Relaxed surfaces of Th2C3 (I-43d)

Miller indices refer to the conventional cell with roughly a = 8.6 Å. A slab's termination, or an adsorbate's site, needn't be the most stable one. Unless it was free, the lattice is the bulk crystal's, which may come from another functional.

A (110) slab (48 C and 32 Th atoms), relaxed in r2SCAN with the first 32 atoms held:
80
Lattice="7.4207 0 0 -2.4736 13.9926 0 0 0 27.7379" pbc="T T F"
Th -0.233 5.577 11.784
Th 2.241 12.573 11.784
C 1.448 3.647 12.096
C 3.922 10.644 12.096
Th 3.172 1.749 12.354
Th 6.883 1.749 12.354
Th 1.936 8.745 12.354
Th 5.646 8.745 12.354
C 5.158 3.647 12.613
C 0.211 10.644 12.613
Th 3.477 5.577 12.925
Th -1.47 12.573 12.925
C 5.973 4.223 13.61
C 1.026 11.22 13.61
C 5.158 0.576 13.869
C 1.026 6.42 13.869
C 0.211 7.572 13.869
C 3.499 13.417 13.869
C 1.448 1.024 14.128
C 3.922 8.02 14.128
Th 1.004 3.828 14.813
Th 3.477 10.824 14.813
C 2.262 1.6 15.125
C 4.736 8.596 15.125
Th 4.714 2.839 15.384
Th 5.951 6.337 15.384
Th -0.233 9.836 15.384
Th 1.004 13.334 15.384
C 3.499 5.098 15.642
C -1.448 12.094 15.642
Th 7.188 0.329 15.954
Th 2.241 7.326 15.954
C 3.195 2.833 7.95
C 3.054 4.101 7.991
C 2.805 12.349 8.639
Th 3.709 0.352 8.749
C 0.301 5.382 8.66
C 1.645 11.722 8.797
C 6.577 4.764 8.945
Th 6.099 7.276 8.863
Th 2.374 6.315 9.349
Th 0.927 2.924 9.367
Th 3.345 9.88 9.433
Th 4.845 13.38 9.51
C 1.193 8.658 9.745
C 6.177 1.637 9.759
Th 4.736 3.71 10.008
Th -0.174 10.767 10.039
C 1.817 0.778 10.405
C 4.171 7.735 10.533
C 5.208 0.92 10.561
C 0.263 7.936 10.565
C 4.827 6.481 10.848
C -0.136 13.466 10.763
C 2.168 4.378 11.078
C 4.688 11.327 11.088
C 5.071 11.598 16.65
C 2.565 4.686 16.661
C 2.193 9.861 16.919
C -0.29 2.871 16.953
C 4.81 0.645 17.182
C -0.135 7.638 17.165
C 1.188 10.879 17.203
C 6.108 3.8 17.338
Th 4.784 9.01 17.682
Th 2.306 2.003 17.752
C -1.149 6.995 17.959
C 1.362 13.972 18.015
Th 3.086 12.118 18.278
Th -0.549 12.377 18.306
Th 0.688 5.128 18.359
Th 4.372 5.349 18.369
C 0.746 0.591 18.886
C 3.241 7.644 18.859
Th 0.997 8.918 18.89
Th 5.848 1.857 18.988
C 2.257 6.778 19.097
C 4.728 13.697 19.098
C 2.531 3.74 19.727
C 3.681 3.185 19.772

A (651) slab (120 C and 80 Th atoms), relaxed in r2SCAN with the first 88 atoms held:
200
Lattice="7.4207 0 0 -2.4736 38.9538 0 0 0 28.6654" pbc="T T F"
C 4.736 5.605 12.15
C 5.973 15.343 12.15
Th -0.233 17.615 12.054
C 4.736 18.879 12.116
C 5.158 26.997 12.11
C 0.211 8.846 12.163
Th 4.714 13.094 12.188
C 3.922 38.061 12.163
Th 1.004 14.159 12.598
C -0.211 3.475 12.747
Th 1.004 29.115 12.732
C 2.685 31.07 12.74
Th 0.699 32.985 12.7
Th 4.409 32.985 12.7
Th 3.477 16.727 12.771
Th 2.241 36.204 12.771
C 6.395 2.337 12.926
C -1.448 23.434 12.933
C 3.922 19.603 13.012
C 1.026 21.224 13.019
Th 2.241 10.703 13.142
C 1.026 8.432 13.238
C -0.211 11.968 13.205
C 0.211 20.086 13.198
C 4.736 37.647 13.238
C 2.685 1.935 13.251
Th -0.233 6.183 13.276
C -1.026 31.15 13.251
Th 3.477 7.248 13.686
Th 3.477 22.204 13.82
C 5.158 24.158 13.828
Th -0.538 26.074 13.789
Th 3.172 26.074 13.789
C -0.211 35.517 13.835
Th 5.951 9.816 13.859
Th 4.714 29.293 13.859
C 1.026 16.523 14.021
C -1.026 34.38 14.014
C 6.395 12.692 14.1
C 3.499 14.313 14.107
Th 4.714 3.792 14.23
C 3.499 1.521 14.326
C 2.262 5.057 14.293
C 2.685 13.175 14.286
C 1.448 24.239 14.339
C -0.211 30.736 14.326
C 2.685 33.977 14.339
Th -0.233 38.225 14.364
Th 5.951 0.337 14.774
Th 1.004 2.905 14.948
Th 5.951 15.293 14.909
C 0.211 17.247 14.917
Th 1.936 19.163 14.877
Th 5.646 19.163 14.877
Th -0.233 22.382 14.948
C 2.262 28.606 14.923
C 3.499 9.612 15.109
C 1.448 27.468 15.102
C 1.448 5.781 15.189
C 5.973 7.402 15.195
Th 4.714 35.835 15.318
C 5.158 6.264 15.374
C 3.922 17.328 15.428
C 2.262 23.825 15.414
C 5.158 27.066 15.428
C 3.499 33.564 15.414
C 2.262 37.1 15.381
Th 2.241 31.314 15.453
Th -1.47 32.379 15.863
Th 1.004 8.382 15.997
C 2.685 10.336 16.005
Th 0.699 12.252 15.965
Th 4.409 12.252 15.965
Th 2.241 15.471 16.036
C 4.736 21.695 16.011
Th 1.004 34.947 16.036
C 5.973 2.701 16.197
C 3.922 20.557 16.191
C 1.026 0.49 16.284
C 1.448 37.824 16.277
Th -0.233 28.924 16.407
C 6.395 10.417 16.516
C 4.736 16.914 16.503
C 0.211 20.155 16.516
Th 4.714 24.403 16.541
C -1.448 26.652 16.503
C 4.736 30.188 16.469
C -2.262 38.306 16.463
Th 1.241 3.013 8.513
C 4.432 31.322 8.477
C -0.822 35.83 8.554
C 4.283 30.08 8.72
C -1.994 36.497 8.663
C 1.256 9.677 8.847
C 4.764 13.324 8.942
Th 4.938 33.933 8.908
Th -0.341 38.322 8.92
C 0.071 0.748 8.967
C 0.14 9.074 9.033
Th 3.439 11.165 9.423
C 5.703 12.462 9.353
C 6.722 1.726 9.516
Th 1.173 34.881 9.511
Th -0.525 14.651 9.615
Th 3.178 15.071 9.559
C -0.585 24.357 9.641
C 1.479 28.83 9.638
C 0.703 4.99 9.718
Th 3.575 37.554 9.672
C -0.7 23.096 9.821
C 0.377 29.535 9.816
Th 2.172 31.389 9.941
C 2.615 1.845 10.032
C 3.585 2.834 10.027
C 1.388 13.182 10.041
Th -0.148 26.952 10.083
C -0.009 32.698 10.123
Th 3.593 28.027 10.431
C 0.131 5.947 10.503
Th 5.853 3.907 10.55
Th 2.012 7.786 10.574
Th 5.769 7.853 10.621
Th -0.154 11.165 10.641
C 3.067 33.654 10.646
C 1.923 17.451 10.735
Th -1.48 30.701 10.689
C 1.063 37.218 10.712
C 1.359 16.179 10.773
C 3.954 21.904 10.804
C -0.965 33.534 10.786
C 3.575 35.018 10.755
C 2.866 22.622 10.946
C 2.412 12.746 10.951
Th 4.605 24.499 11.03
C 5.029 15.537 11.092
Th 2.398 19.893 11.134
C 3.846 6.175 11.233
C 2.414 25.777 11.203
C 3.761 9.4 11.37
Th 6.072 21.073 11.498
Th 4.37 0.94 11.637
C 4.723 10.424 11.559
C 0.174 37.984 11.551
Th 0.737 0.97 11.684
Th 2.238 4.216 11.714
Th -1.429 36.01 11.662
Th 0.96 23.768 11.785
C 3.428 30.215 11.838
C 1.488 26.61 11.87
C -1.373 28.113 11.97
Th 1.006 25.474 16.844
Th 3.556 1.449 16.916
C 5.035 3.502 16.894
Th 4.746 8.586 17.046
C 6.208 13.7 17.006
Th 3.124 5.209 17.052
Th 6.86 5.433 17.053
Th 3.477 28.024 17.093
C -0.212 14.719 17.154
C -1.36 34.784 17.328
Th 2.234 22.102 17.441
C -0.252 23.266 17.384
C 3.84 30.82 17.404
C -0.144 10.227 17.54
Th -0.189 17.563 17.453
C 1.149 19.722 17.492
C 0.977 32.507 17.463
C 2.788 13.601 17.558
C 2.012 3.008 17.81
C -0.073 31.545 17.848
C 1.015 3.893 17.918
Th 3.3 18.519 17.959
Th 5.95 21.215 18.043
Th 3.521 33.5 18.027
C 5.07 35.538 18.026
Th 7.257 1.692 18.073
C 2.523 7.633 18.113
Th 3.158 37.152 18.076
Th -0.623 37.417 18.07
C 1.36 7.029 18.152
C 2.518 12.439 18.244
C 3.405 25.699 18.233
Th 4.836 15.11 18.431
C -0.66 24.062 18.405
C 1.075 27.785 18.377
C 2.972 24.428 18.52
Th 1.91 10.225 18.646
C 1.668 16.741 18.728
C 2.011 35.063 18.974
C 1.036 35.989 19.047
Th -1.387 26.474 19.074
C 0.097 28.517 19.143
Th 1.831 30.414 19.089
Th 1.102 14.392 19.18
C 2.838 16.227 19.181
Th -1.831 30.156 19.169
Th -0.157 33.766 19.225
Th 2.264 26.709 20.141
C 4.432 27.975 20.063
C 3.435 28.891 20.091

A (411) slab (72 C and 48 Th atoms), relaxed in r2SCAN with the first 46 atoms held:
120
Lattice="12.1179 0 0 -6.059 12.853 0 0 0 28.2784" pbc="T T F"
Th 9.659 2.277 11.849
Th 6.63 8.703 11.849
C 1.515 7.019 12.07
C -2.771 8.325 12.143
C 0.259 2.386 12.316
Th 3.029 1.47 12.42
C 4.544 10.119 12.39
C 1.256 3.326 12.648
C 7.832 3.814 12.821
Th 0 8.972 12.8
Th -0.571 5.133 12.859
Th 2.459 11.559 12.859
C 4.544 3.448 13.079
C 8.83 4.755 13.153
C -0.259 11.669 13.326
C 1.515 6.548 13.4
Th -3.029 10.753 13.43
C -1.256 12.609 13.658
C 10.345 0.244 13.831
Th 6.059 5.402 13.81
Th 6.63 1.563 13.869
Th 3.6 7.989 13.869
C -4.544 12.731 14.089
C 9.347 1.184 14.163
C 6.318 8.098 14.336
C 4.544 2.978 14.409
Th -3.029 7.182 14.44
C 7.315 9.039 14.668
Th 0 1.832 14.82
C 1.773 9.527 14.84
Th 2.459 4.419 14.879
Th 5.488 10.845 14.879
C -1.515 9.161 15.099
C 2.771 10.467 15.173
C -0.259 4.528 15.345
Th 9.088 3.612 15.449
C -4.544 12.261 15.419
C -1.256 5.469 15.678
Th 0 11.114 15.83
Th 3.6 0.849 15.889
C 4.286 5.956 15.85
Th 0.571 7.275 15.889
C 7.574 5.591 16.109
C 3.288 6.897 16.183
C 6.318 0.958 16.355
C -1.515 8.691 16.429
Th 3.682 3.681 7.999
Th 8.534 2.737 8.346
C 6.059 4.058 8.264
Th 2.632 0.14 8.943
C 7.151 4.639 8.873
C 2.88 5.904 8.942
Th 5.461 6.519 8.939
C 7.033 8.67 8.948
Th 5.991 10.802 8.851
C 1.791 5.05 9.047
C 0.293 0.48 9.213
C 11.048 0.527 9.336
C 7.759 7.662 9.433
C 10.167 3.907 9.565
Th 2.936 12.155 9.609
Th 0.586 2.97 9.829
Th 0.088 6.82 9.944
Th -2.57 9.38 9.884
C 7.76 1.437 10.103
C 4.293 1.515 10.09
C 3.273 2.555 10.083
C 0.395 9.481 10.193
Th 3.047 8.586 10.516
C -1.251 4.534 10.555
Th 8.565 5.739 10.706
C 1.279 10.415 10.684
Th 5.975 3.22 10.838
C -4.338 10.947 10.81
Th -0.566 12.278 10.875
C 4.528 10.662 11.056
C -3.276 11.865 11.109
C 5.758 5.935 11.313
C 7.552 0.841 11.394
C 4.779 6.99 11.429
Th 3.066 5.021 11.481
C -1.74 7.491 11.606
Th 6.095 12.598 11.864
Th 9.206 0.008 16.486
Th 5.502 3.655 16.821
Th 6.047 7.517 16.813
Th -3.642 10.157 16.833
C 7.327 1.823 16.901
C 1.792 2.368 17.041
C 10.684 2.018 17.059
C 2.586 3.567 17.338
C 7.48 5.108 17.482
C 5.939 10.36 17.464
C 4.876 11.268 17.458
Th 2.923 9.439 17.579
C -1.765 11.698 17.72
Th 0.549 0.202 17.815
Th -2.542 6.503 17.847
Th -0.012 4.013 17.878
C 1.82 11.733 18.204
C 10.742 1.648 18.395
C 0.487 6.582 18.447
C -2.577 12.635 18.361
Th 3.204 5.863 18.489
C 1.147 7.715 18.503
C 7.77 8.035 18.532
Th 6.004 0.473 18.75
Th 8.634 2.81 18.725
C 1.002 10.824 18.678
Th -0.906 9.36 18.84
C 4.336 8.216 19.126
C -3.278 8.68 19.164
Th 3.12 2.181 19.265
C 5.549 2.908 19.45
C 4.749 4.059 19.443
C -1.799 4.646 19.686
C 5.117 7.253 19.652
Th 6.35 9.513 19.712
Th 6.689 5.493 19.834
C 9.206 4.911 20.242
